Relaxed surfaces of SrGa2B2O7 (R-3c)

Miller indices refer to the conventional cell with roughly a = 5.0 Å, c = 48.8 Å. A slab's termination, or an adsorbate's site, needn't be the most stable one. Unless it was free, the lattice is the bulk crystal's, which may come from another functional.

A (0001) slab (16 B, 16 Ga, 56 O and 8 Sr atoms), relaxed in r2SCAN with the first 52 atoms held:
96
Lattice="4.953 8.5788 0 -4.953 8.5788 0 0 0 31.951" pbc="T T F"
O 0 2.86 10.585
O -2.476 7.149 10.585
O 2.476 7.149 10.585
O 0 11.438 10.585
Ga 0 2.86 12.329
Ga -2.476 7.149 12.329
Ga 2.476 7.149 12.329
Ga 0 11.438 12.329
B 0 0 13.059
O 0.531 1.265 13.123
O -1.646 3.197 13.123
O 1.115 4.117 13.123
B -2.476 4.289 13.059
B 2.476 4.289 13.059
O -1.945 5.555 13.123
O 3.008 5.555 13.123
O -4.123 7.486 13.123
O 0.83 7.486 13.123
O -1.361 8.406 13.123
O 3.592 8.406 13.123
B 0 8.579 13.059
O 0.531 9.844 13.123
O -1.646 11.776 13.123
O 1.115 12.695 13.123
Sr 0 5.719 14.722
Sr -2.476 10.009 14.722
Sr 2.476 10.009 14.722
Sr 0 14.298 14.722
O -0.531 1.594 16.322
O 1.361 3.032 16.322
O -0.83 3.952 16.322
O -3.008 5.884 16.322
O 1.945 5.884 16.322
O -1.115 7.322 16.322
O 3.838 7.322 16.322
O -3.307 8.242 16.322
O 1.646 8.242 16.322
O -0.531 10.173 16.322
O 1.361 11.611 16.322
O -0.83 12.531 16.322
B 0 2.86 16.386
B -2.476 7.149 16.386
B 2.476 7.149 16.386
B 0 11.438 16.386
Ga 0 0 17.116
Ga -2.476 4.289 17.116
Ga 2.476 4.289 17.116
Ga 0 8.579 17.116
O 0 0 18.86
O -2.476 4.289 18.86
O 2.476 4.289 18.86
O 0 8.579 18.86
Sr 0.09 8.082 7.267
Sr 0.09 16.662 7.267
O -2.32 7.901 7.751
O 2.633 7.901 7.751
O 0.432 3.891 7.867
O 0.433 12.471 7.868
O -1.208 9.939 8.135
O 3.745 9.939 8.134
B -2.367 9.25 8.207
B 2.587 9.25 8.206
B -0.188 5.03 8.263
O -1.547 5.124 8.307
B -0.188 13.609 8.263
O -1.547 13.701 8.307
O 0.567 6.174 8.519
O -3.597 9.713 8.484
O 1.356 9.715 8.48
O 0.566 14.754 8.521
Ga 0.112 2.45 8.893
Ga 0.113 11.029 8.893
Ga -2.608 6.397 8.995
Ga 2.346 6.397 8.995
Ga 2.609 5.041 20.45
Ga -2.339 5.034 20.453
Ga -0.104 0.405 20.553
Ga -0.107 8.985 20.553
O -0.56 5.256 20.928
O -0.565 13.842 20.919
O -1.349 10.304 20.957
O 3.604 10.295 20.966
O 1.549 6.315 21.14
O -3.401 6.3 21.154
B 0.19 6.404 21.185
B -2.579 10.765 21.237
B 2.373 10.758 21.243
B 0.194 14.981 21.187
O -3.736 10.074 21.312
O 1.214 10.07 21.318
O -0.434 7.542 21.575
O -0.422 16.123 21.581
O -2.629 12.114 21.693
O 2.327 12.108 21.695
Sr -0.084 3.349 22.181
Sr -0.083 11.935 22.174

A (0001) slab (16 B, 16 Ga, 56 O and 8 Sr atoms), relaxed in r2SCAN with the first 26 atoms held:
96
Lattice="4.953 8.5788 0 -4.953 8.5788 0 0 0 31.951" pbc="T T F"
Sr 0.09 8.082 7.269
Sr 0.09 16.662 7.269
O -2.32 7.901 7.752
O 2.633 7.901 7.753
O 0.432 3.891 7.868
O 0.433 12.471 7.869
O -1.208 9.939 8.137
O 3.745 9.939 8.135
B -2.367 9.25 8.208
B 2.587 9.25 8.208
B -0.188 5.03 8.264
O -1.547 5.124 8.308
B -0.188 13.609 8.265
O -1.547 13.701 8.309
O 0.567 6.174 8.521
O -3.597 9.713 8.485
O 1.356 9.715 8.482
O 0.566 14.754 8.522
Ga 0.112 2.45 8.895
Ga 0.113 11.029 8.895
Ga -2.608 6.397 8.996
Ga 2.346 6.397 8.996
O 0 2.86 10.586
O -2.476 7.149 10.586
O 2.476 7.149 10.586
O 0 11.438 10.586
Ga -0.175 2.548 12.299
Ga -2.707 6.86 12.306
Ga 2.245 6.86 12.306
Ga -0.175 11.127 12.299
O 0.527 7.093 12.945
O 0.527 15.672 12.946
O 0.301 0.892 13.001
O -2.193 5.224 13.027
O 2.76 5.224 13.027
B -0.261 8.215 13.003
B 4.692 8.216 13.003
O 0.301 9.47 13.001
B 2.261 3.95 13.055
O -1.832 11.454 13.063
O 3.121 11.454 13.064
B 2.261 12.529 13.056
O -1.611 8.054 13.238
O 3.342 8.054 13.237
O 0.923 3.708 13.281
O 0.923 12.286 13.281
Sr -0.292 5.443 14.705
Sr -2.758 9.776 14.669
Sr 2.195 9.776 14.669
Sr -0.291 14.022 14.704
O -3.67 7.796 15.883
O 1.282 7.795 15.88
O 1.699 5.502 16.218
B -2.782 6.796 16.228
B 2.171 6.796 16.227
O 1.699 14.081 16.217
O -0.834 9.852 16.331
O 4.119 9.853 16.333
O 1.087 2.659 16.42
O -1.092 3.639 16.43
O -1.44 7.01 16.375
O 3.512 7.01 16.372
O 1.087 11.238 16.42
O -1.093 12.217 16.427
B -0.278 2.531 16.454
B -0.277 11.109 16.453
Ga -0.187 8.235 16.968
Ga -0.188 16.814 16.968
Ga 2.176 3.976 17.157
Ga 2.176 12.555 17.157
O -4.465 8.036 18.579
O 0.493 8.04 18.577
O 1.904 4.019 18.908
O 1.9 12.601 18.908
Ga -4.783 8.678 20.196
Ga 0.171 8.678 20.195
Ga -2.382 4.741 20.385
Ga 2.571 4.741 20.385
O -1.083 10.028 20.353
O 3.87 10.029 20.353
O -0.646 5.16 20.51
O -0.647 13.741 20.514
O -3.443 9.742 20.925
O 1.51 9.742 20.927
B -2.275 10.418 20.861
B 2.678 10.418 20.862
B 0.173 6.11 21.096
B 0.174 14.69 21.099
O -0.219 7.365 21.368
O -0.217 15.945 21.373
O 1.401 5.596 21.483
O -2.271 11.693 21.483
O 2.682 11.694 21.483
O 1.402 14.175 21.484
Sr 0.219 3.155 21.623
Sr 0.218 11.734 21.623

A (0001) slab with H2O added as an adsorbate (16 B, 16 Ga, 2 H, 57 O and 8 Sr atoms), relaxed in r2SCAN with the first 26 atoms held:
99
Lattice="4.953 8.5788 0 -4.953 8.5788 0 0 0 31.951" pbc="T T F"
Sr 0.09 8.082 7.269
Sr 0.09 16.662 7.269
O -2.32 7.901 7.752
O 2.633 7.901 7.753
O 0.432 3.891 7.868
O 0.433 12.471 7.869
O -1.208 9.939 8.137
O 3.745 9.939 8.135
B -2.367 9.25 8.208
B 2.587 9.25 8.208
B -0.188 5.03 8.264
O -1.547 5.124 8.308
B -0.188 13.609 8.265
O -1.547 13.701 8.309
O 0.567 6.174 8.521
O -3.597 9.713 8.485
O 1.356 9.715 8.482
O 0.566 14.754 8.522
Ga 0.112 2.45 8.895
Ga 0.113 11.029 8.895
Ga -2.608 6.397 8.996
Ga 2.346 6.397 8.996
O 0 2.86 10.586
O -2.476 7.149 10.586
O 2.476 7.149 10.586
O 0 11.438 10.586
Ga -0.107 2.605 12.312
Ga -2.712 6.899 12.31
Ga 2.292 6.892 12.319
Ga -0.158 11.107 12.295
O 0.356 0.954 13.026
O 2.867 5.269 13.036
O 0.559 7.079 12.951
B -0.226 8.202 13.003
B 4.707 8.295 13.001
O 0.334 9.456 12.986
O 0.531 15.74 12.962
O -2.262 5.27 13.092
O -1.799 11.484 13.063
O 3.217 11.532 13.127
B 2.289 12.541 13.094
B -2.623 12.589 13.052
O 0.982 3.807 13.242
O -1.578 8.05 13.242
O 3.35 8.173 13.174
O 0.97 12.209 13.312
Sr -0.3 5.448 14.711
Sr -2.7 9.794 14.671
Sr 2.202 9.848 14.685
Sr -0.155 14.009 14.69
O 1.314 7.831 15.84
O -3.593 7.851 15.971
B 2.197 6.814 16.13
O 1.703 5.534 16.186
O 3.547 7.025 16.174
O -0.735 9.902 16.241
B -2.726 6.835 16.323
O 1.123 2.683 16.379
O -1.377 7.037 16.425
O 4.146 9.876 16.36
B -0.212 11.165 16.442
O -1.048 12.256 16.369
O 1.738 14.129 16.358
B -0.24 2.553 16.466
O -1.05 3.665 16.481
O 1.148 11.312 16.519
Ga 4.741 8.218 16.923
Ga -0.126 8.294 16.943
Ga 2.223 4.011 17.099
Ga 2.254 12.602 17.29
O 0.56 8.278 18.556
O 0.19 16.376 18.583
O 2.016 4.007 18.846
O 2.111 12.64 19.059
Ga -0.023 8.582 20.194
Ga 0.013 17.09 20.169
Ga 2.437 4.736 20.399
O -1.236 10.009 20.363
O 3.633 9.711 20.569
Ga -2.307 4.502 20.691
O -3.611 9.685 20.745
O -0.753 13.689 20.723
B -2.467 10.403 20.771
O -0.699 7.126 21.036
B 0.065 6.01 21.111
B 2.458 10.136 21.077
O -0.573 4.772 21.182
O 1.428 6.023 21.163
O 1.264 9.5 21.185
B 0.189 14.522 21.273
O -2.536 11.657 21.458
O -0.014 15.848 21.516
O 2.506 11.413 21.685
Sr 0.033 11.612 21.715
O 1.34 13.884 21.699
Sr 0.033 2.603 22.12
H -0.054 16.848 22.838
O -0.247 0.427 23.489
H 3.85 8.759 23.848

A (0001) slab with H2O added as an adsorbate (16 B, 16 Ga, 2 H, 57 O and 8 Sr atoms), relaxed in r2SCAN with the first 26 atoms held:
99
Lattice="4.953 8.5788 0 -4.953 8.5788 0 0 0 31.951" pbc="T T F"
Sr 0.09 8.082 7.269
Sr 0.09 16.662 7.269
O -2.32 7.901 7.752
O 2.633 7.901 7.753
O 0.432 3.891 7.868
O 0.433 12.471 7.869
O -1.208 9.939 8.137
O 3.745 9.939 8.135
B -2.367 9.25 8.208
B 2.587 9.25 8.208
B -0.188 5.03 8.264
O -1.547 5.124 8.308
B -0.188 13.609 8.265
O -1.547 13.701 8.309
O 0.567 6.174 8.521
O -3.597 9.713 8.485
O 1.356 9.715 8.482
O 0.566 14.754 8.522
Ga 0.112 2.45 8.895
Ga 0.113 11.029 8.895
Ga -2.608 6.397 8.996
Ga 2.346 6.397 8.996
O 0 2.86 10.586
O -2.476 7.149 10.586
O 2.476 7.149 10.586
O 0 11.438 10.586
Ga -0.108 2.595 12.31
Ga -2.706 6.889 12.31
Ga 2.294 6.886 12.319
Ga -0.155 11.103 12.295
O 0.36 0.944 13.021
O 2.864 5.262 13.037
O 0.566 7.076 12.958
B -0.222 8.197 13.005
B 4.714 8.284 13.002
O 0.335 9.452 12.987
O 0.539 15.729 12.971
O -2.246 5.258 13.084
O -1.796 11.478 13.066
O 3.216 11.516 13.127
B 2.294 12.533 13.091
B -2.624 12.58 13.053
O 0.982 3.797 13.241
O -1.574 8.042 13.242
O 3.356 8.162 13.176
O 0.972 12.21 13.307
Sr -0.295 5.439 14.714
Sr -2.698 9.782 14.669
Sr 2.204 9.833 14.689
Sr -0.162 13.995 14.692
O 1.312 7.82 15.854
O -3.592 7.848 15.986
B 2.196 6.802 16.143
O 1.698 5.524 16.212
O 3.545 7.013 16.172
O -0.739 9.889 16.244
B -2.728 6.825 16.327
O 1.116 2.671 16.364
O -1.379 7.023 16.429
O 4.139 9.861 16.375
B -0.217 11.153 16.441
O -1.055 12.242 16.371
O 1.733 14.12 16.355
B -0.246 2.539 16.463
O -1.057 3.651 16.47
O 1.142 11.304 16.51
Ga -0.215 16.782 16.932
Ga -0.132 8.282 16.951
Ga 2.215 3.988 17.104
Ga 2.25 12.59 17.282
O 0.544 8.283 18.567
O 0.172 16.334 18.59
O 2 3.94 18.85
O 2.115 12.622 19.049
Ga -0.054 8.517 20.212
Ga -0.018 17.014 20.189
Ga 2.406 4.656 20.413
O -1.27 9.937 20.415
O 3.592 9.626 20.59
Ga -2.337 4.438 20.7
O -0.782 13.593 20.745
O -3.646 9.603 20.788
B -2.506 10.328 20.81
O -0.735 7.043 21.014
B 0.035 5.933 21.113
B 2.419 10.055 21.096
O -0.604 4.696 21.213
O 1.397 5.952 21.161
O 1.228 9.417 21.229
B 0.156 14.437 21.288
O -2.584 11.588 21.484
O -0.055 15.762 21.523
O 2.465 11.343 21.682
O 1.309 13.806 21.719
Sr -0.003 11.533 21.771
Sr -0.016 2.526 22.142
H -0.141 16.759 22.863
O 4.602 8.91 23.513
H 3.728 8.667 23.832

A (0001) slab with NH3 added as an adsorbate (16 B, 16 Ga, 3 H, 1 N, 56 O and 8 Sr atoms), relaxed in r2SCAN with the first 26 atoms held:
100
Lattice="4.953 8.5788 0 -4.953 8.5788 0 0 0 31.951" pbc="T T F"
Sr 0.09 8.082 7.269
Sr 0.09 16.662 7.269
O -2.32 7.901 7.752
O 2.633 7.901 7.753
O 0.432 3.891 7.868
O 0.433 12.471 7.869
O -1.208 9.939 8.137
O 3.745 9.939 8.135
B -2.367 9.25 8.208
B 2.587 9.25 8.208
B -0.188 5.03 8.264
O -1.547 5.124 8.308
B -0.188 13.609 8.265
O -1.547 13.701 8.309
O 0.567 6.174 8.521
O -3.597 9.713 8.485
O 1.356 9.715 8.482
O 0.566 14.754 8.522
Ga 0.112 2.45 8.895
Ga 0.113 11.029 8.895
Ga -2.608 6.397 8.996
Ga 2.346 6.397 8.996
O 0 2.86 10.586
O -2.476 7.149 10.586
O 2.476 7.149 10.586
O 0 11.438 10.586
Ga -0.101 2.601 12.312
Ga -2.702 6.892 12.312
Ga 2.301 6.888 12.319
Ga -0.153 11.105 12.296
O 0.366 0.952 13.026
O 2.875 5.266 13.036
O 0.571 7.078 12.956
B -0.217 8.198 13.005
B 4.719 8.291 13.003
O 0.339 9.454 12.989
O 0.545 15.737 12.977
O -2.248 5.263 13.091
O -1.793 11.48 13.07
O 3.223 11.523 13.129
B 2.298 12.536 13.093
B -2.617 12.585 13.053
O 0.987 3.807 13.237
O -1.569 8.043 13.244
O 3.36 8.171 13.167
O 0.977 12.209 13.307
Sr -0.29 5.446 14.715
Sr -2.692 9.781 14.675
Sr 2.212 9.836 14.687
Sr -0.151 13.997 14.694
O 1.31 7.823 15.842
O -3.583 7.857 16.007
B 2.202 6.81 16.126
O 3.55 7.031 16.148
O 1.712 5.53 16.195
B -2.724 6.829 16.344
O -0.737 9.891 16.258
O 1.121 2.682 16.359
O -1.373 7.021 16.439
O 4.145 9.872 16.375
B -0.212 11.154 16.446
O -1.047 12.245 16.373
O 1.731 14.126 16.377
B -0.24 2.55 16.461
O -1.052 3.661 16.472
O 1.149 11.304 16.51
Ga 4.735 8.211 16.935
Ga -0.123 8.282 16.955
Ga 2.222 3.998 17.098
Ga 2.255 12.589 17.288
O 0.571 8.265 18.565
O 0.116 16.332 18.598
O 1.998 3.965 18.842
O 2.124 12.591 19.059
Ga -0.037 8.522 20.203
Ga 0.002 16.997 20.211
Ga 2.427 4.682 20.399
O -1.254 9.945 20.365
Ga -2.322 4.421 20.706
O -3.631 9.63 20.733
O 3.617 9.574 20.713
O -0.761 13.613 20.723
B -2.486 10.343 20.765
O -0.723 7.057 21.021
B 0.046 5.945 21.11
O -0.591 4.708 21.199
O 1.409 5.962 21.164
O 1.227 9.425 21.238
B 2.433 10.041 21.151
B 0.188 14.434 21.287
O -2.553 11.597 21.455
O 0.022 15.753 21.536
O 2.486 11.339 21.708
Sr 0.008 11.54 21.733
O 1.321 13.769 21.732
Sr 0.024 2.547 22.12
H 0.084 16.842 23.072
N -0.005 0.404 23.807
H 4.078 8.766 24.282
H -4.22 8.782 24.473

A (0001) slab with NH3 added as an adsorbate (16 B, 16 Ga, 3 H, 1 N, 56 O and 8 Sr atoms), relaxed in r2SCAN with the first 26 atoms held:
100
Lattice="4.953 8.5788 0 -4.953 8.5788 0 0 0 31.951" pbc="T T F"
Sr 0.09 8.082 7.269
Sr 0.09 16.662 7.269
O -2.32 7.901 7.752
O 2.633 7.901 7.753
O 0.432 3.891 7.868
O 0.433 12.471 7.869
O -1.208 9.939 8.137
O 3.745 9.939 8.135
B -2.367 9.25 8.208
B 2.587 9.25 8.208
B -0.188 5.03 8.264
O -1.547 5.124 8.308
B -0.188 13.609 8.265
O -1.547 13.701 8.309
O 0.567 6.174 8.521
O -3.597 9.713 8.485
O 1.356 9.715 8.482
O 0.566 14.754 8.522
Ga 0.112 2.45 8.895
Ga 0.113 11.029 8.895
Ga -2.608 6.397 8.996
Ga 2.346 6.397 8.996
O 0 2.86 10.586
O -2.476 7.149 10.586
O 2.476 7.149 10.586
O 0 11.438 10.586
Ga -0.107 2.597 12.311
Ga -2.708 6.89 12.31
Ga 2.296 6.887 12.319
Ga -0.157 11.104 12.295
O 0.361 0.948 13.023
O 2.867 5.264 13.037
O 0.566 7.077 12.955
B -0.223 8.196 13.004
B 4.713 8.287 13.003
O 0.332 9.453 12.987
O 0.537 15.732 12.971
O -2.252 5.26 13.087
O -1.798 11.478 13.066
O 3.216 11.519 13.126
B 2.292 12.533 13.092
B -2.623 12.583 13.052
O 0.981 3.803 13.238
O -1.575 8.04 13.243
O 3.355 8.166 13.173
O 0.971 12.207 13.31
Sr -0.295 5.444 14.712
Sr -2.696 9.78 14.672
Sr 2.202 9.835 14.686
Sr -0.159 13.998 14.695
O 1.309 7.821 15.847
O -3.593 7.848 15.987
B 2.195 6.805 16.137
O 1.7 5.526 16.202
O 3.544 7.019 16.17
B -2.73 6.826 16.334
O -0.742 9.889 16.257
O 1.115 2.675 16.359
O -1.38 7.023 16.433
O 4.137 9.866 16.37
B -0.218 11.153 16.447
O -1.055 12.243 16.374
O 1.728 14.122 16.371
B -0.247 2.544 16.458
O -1.058 3.655 16.467
O 1.142 11.303 16.512
Ga 4.736 8.209 16.933
Ga -0.129 8.279 16.953
Ga 2.213 3.992 17.1
Ga 2.251 12.588 17.285
O 0.559 8.257 18.566
O 0.163 16.35 18.591
O 1.986 3.95 18.845
O 2.125 12.596 19.055
Ga -0.038 8.518 20.206
Ga 0.006 17 20.207
Ga 2.423 4.667 20.4
O -1.255 9.941 20.378
Ga -2.326 4.427 20.703
O 3.619 9.592 20.671
O -0.763 13.595 20.709
O -3.626 9.612 20.771
B -2.486 10.333 20.786
O -0.717 7.058 21.035
B 0.048 5.942 21.116
B 2.436 10.046 21.129
O -0.596 4.708 21.205
O 1.411 5.953 21.164
O 1.236 9.421 21.229
B 0.174 14.429 21.274
O -2.555 11.592 21.467
O -0.013 15.745 21.521
O 2.484 11.34 21.695
Sr 0.011 11.537 21.735
O 1.314 13.777 21.722
Sr 0.013 2.547 22.122
H -0.087 16.827 23.07
N 4.661 8.976 23.772
H 3.696 8.808 24.042
H -4.685 8.751 24.586

A (0001) slab (16 B, 16 Ga, 56 O and 8 Sr atoms), relaxed in r2SCAN with the first 26 atoms held:
96
Lattice="4.953 8.5788 0 -4.953 8.5788 0 0 0 31.951" pbc="T T F"
Sr 0.09 8.082 7.269
Sr 0.09 16.662 7.269
O -2.32 7.901 7.752
O 2.633 7.901 7.753
O 0.432 3.891 7.868
O 0.433 12.471 7.869
O -1.208 9.939 8.137
O 3.745 9.939 8.135
B -2.367 9.25 8.208
B 2.587 9.25 8.208
B -0.188 5.03 8.264
O -1.547 5.124 8.308
B -0.188 13.609 8.265
O -1.547 13.701 8.309
O 0.567 6.174 8.521
O -3.597 9.713 8.485
O 1.356 9.715 8.482
O 0.566 14.754 8.522
Ga 0.112 2.45 8.895
Ga 0.113 11.029 8.895
Ga -2.608 6.397 8.996
Ga 2.346 6.397 8.996
O 0 2.86 10.586
O -2.476 7.149 10.586
O 2.476 7.149 10.586
O 0 11.438 10.586
Ga -0.134 2.593 12.308
Ga -2.718 6.881 12.308
Ga 2.281 6.88 12.316
Ga -0.176 11.111 12.295
O 0.55 7.08 12.945
O 0.335 0.941 13.015
O 2.839 5.256 13.044
B -0.24 8.199 12.998
B 4.697 8.277 13.001
O 0.312 9.456 12.983
O 0.525 15.725 12.961
B 2.301 3.996 13.053
O -2.259 5.252 13.085
O -1.827 11.47 13.053
O 3.176 11.503 13.102
B 2.267 12.531 13.087
O 0.953 3.794 13.245
O -1.589 8.036 13.243
O 3.342 8.144 13.192
O 0.942 12.222 13.312
Sr -0.304 5.456 14.711
Sr -2.721 9.772 14.661
Sr 2.18 9.827 14.681
Sr -0.187 14.017 14.705
O 1.289 7.81 15.849
O -3.629 7.834 15.966
O 1.677 5.52 16.223
B 2.174 6.8 16.167
O 3.521 7.011 16.235
O -0.765 9.889 16.241
O 1.095 2.667 16.348
B -2.757 6.824 16.327
B -0.267 2.54 16.439
O -1.077 3.653 16.438
O -1.409 7.028 16.427
O 4.115 9.864 16.357
B -0.239 11.152 16.436
O -1.074 12.243 16.375
O 1.706 14.119 16.372
O 1.122 11.298 16.498
Ga 4.725 8.221 16.948
Ga -0.155 8.283 16.945
Ga 2.192 3.975 17.103
Ga 2.237 12.578 17.267
O 0.538 8.275 18.555
O 0.24 16.44 18.602
O 1.953 3.907 18.847
O 2.137 12.56 19.037
Ga -0.043 8.526 20.202
Ga 0.013 16.982 20.251
Ga 2.429 4.645 20.383
O -1.263 9.94 20.414
Ga -2.35 4.431 20.682
O 3.636 9.604 20.702
O -0.752 13.533 20.668
B -2.489 10.317 20.841
O -3.62 9.577 20.879
O -0.71 7.054 21.017
B 0.05 5.937 21.083
O 1.411 5.934 21.134
B 2.44 10.052 21.135
O -0.606 4.704 21.157
O 1.239 9.433 21.21
B 0.149 14.402 21.252
O -2.571 11.591 21.492
O -0.084 15.698 21.505
O 2.486 11.347 21.708
O 1.302 13.77 21.709
Sr 0.009 11.527 21.785
Sr 0.003 2.598 22.067
